Relaxed surfaces of Mn (P4132)

Miller indices refer to the conventional cell with roughly a = 6.3 Å. A slab's termination, or an adsorbate's site, needn't be the most stable one. Unless it was free, the lattice is the bulk crystal's, which may come from another functional.

A (100) slab with N added as an adsorbate (Mn40N, net moment 0.1 μB), relaxed in RPBE with the first 20 atoms held:
41
Lattice="6.2527 0 0 0 6.3239 0 0 0 26.1335" pbc="T T F"
Mn 2.404 0.21 5.937
Mn 1.216 4.337 5.86
Mn 0.197 1.887 6.48
Mn 4.812 4.304 6.649
Mn 2.845 2.743 6.783
Mn 4.292 0.66 7.436
Mn 0.31 5.936 7.474
Mn 2.714 4.999 8.047
Mn 1.934 1.172 8.349
Mn 0.675 3.46 8.311
Mn 4.023 2.835 9.005
Mn 5.042 5.138 9.028
Mn 5.888 1.278 9.481
Mn 3.452 0.383 9.894
Mn 1.255 5.533 9.945
Mn 1.872 2.371 10.562
Mn 5.927 3.545 10.613
Mn 3.491 4.44 11.027
Mn 4.33 1.964 11.491
Mn 5.463 6.021 11.452
Mn 1.201 4.357 12.135
Mn 2.331 0.311 12.179
Mn 0.374 1.885 12.616
Mn 2.801 2.773 13.003
Mn 4.998 3.939 13.101
Mn 4.371 0.805 13.673
Mn 0.319 5.936 13.725
Mn 2.772 5.061 14.118
Mn 1.918 1.182 14.622
Mn 0.866 3.484 14.574
Mn 3.847 2.857 15.295
Mn 5.067 5.138 15.281
Mn 5.841 1.335 15.617
Mn 3.439 0.39 16.153
Mn 1.188 5.661 16.252
Mn 5.918 3.586 16.827
Mn 1.745 2.123 16.916
Mn 3.25 4.413 17.06
N 1.403 4.016 17.339
Mn 5.397 6.061 17.698
Mn 4.335 2.027 17.787

A (100) slab with N added as an adsorbate (Mn40N, net moment 0.1 μB), relaxed in RPBE with the first 20 atoms held:
41
Lattice="6.2527 0 0 0 6.3239 0 0 0 26.1335" pbc="T T F"
Mn 2.404 0.21 5.937
Mn 1.216 4.337 5.86
Mn 0.197 1.887 6.48
Mn 4.812 4.304 6.649
Mn 2.845 2.743 6.783
Mn 4.292 0.66 7.436
Mn 0.31 5.936 7.474
Mn 2.714 4.999 8.047
Mn 1.934 1.172 8.349
Mn 0.675 3.46 8.311
Mn 4.023 2.835 9.005
Mn 5.042 5.138 9.028
Mn 5.888 1.278 9.481
Mn 3.452 0.383 9.894
Mn 1.255 5.533 9.945
Mn 1.872 2.371 10.562
Mn 5.927 3.545 10.613
Mn 3.491 4.44 11.027
Mn 4.33 1.964 11.491
Mn 5.463 6.021 11.452
Mn 1.193 4.356 12.13
Mn 2.33 0.318 12.158
Mn 0.393 1.887 12.609
Mn 2.811 2.787 13.004
Mn 5.027 3.89 13.125
Mn 4.385 0.867 13.677
Mn 0.325 5.944 13.695
Mn 2.81 5.095 14.029
Mn 1.928 1.183 14.572
Mn 0.905 3.492 14.578
Mn 3.749 2.92 15.346
Mn 5.085 5.178 15.271
Mn 5.873 1.361 15.571
Mn 3.459 0.375 16.14
Mn 1.255 5.581 16.111
Mn 1.721 2.024 16.921
Mn 6.003 3.646 16.9
Mn 3.422 4.508 17.279
N 6.139 1.8 17.591
Mn 5.723 6.212 17.689
Mn 4.243 1.965 17.758
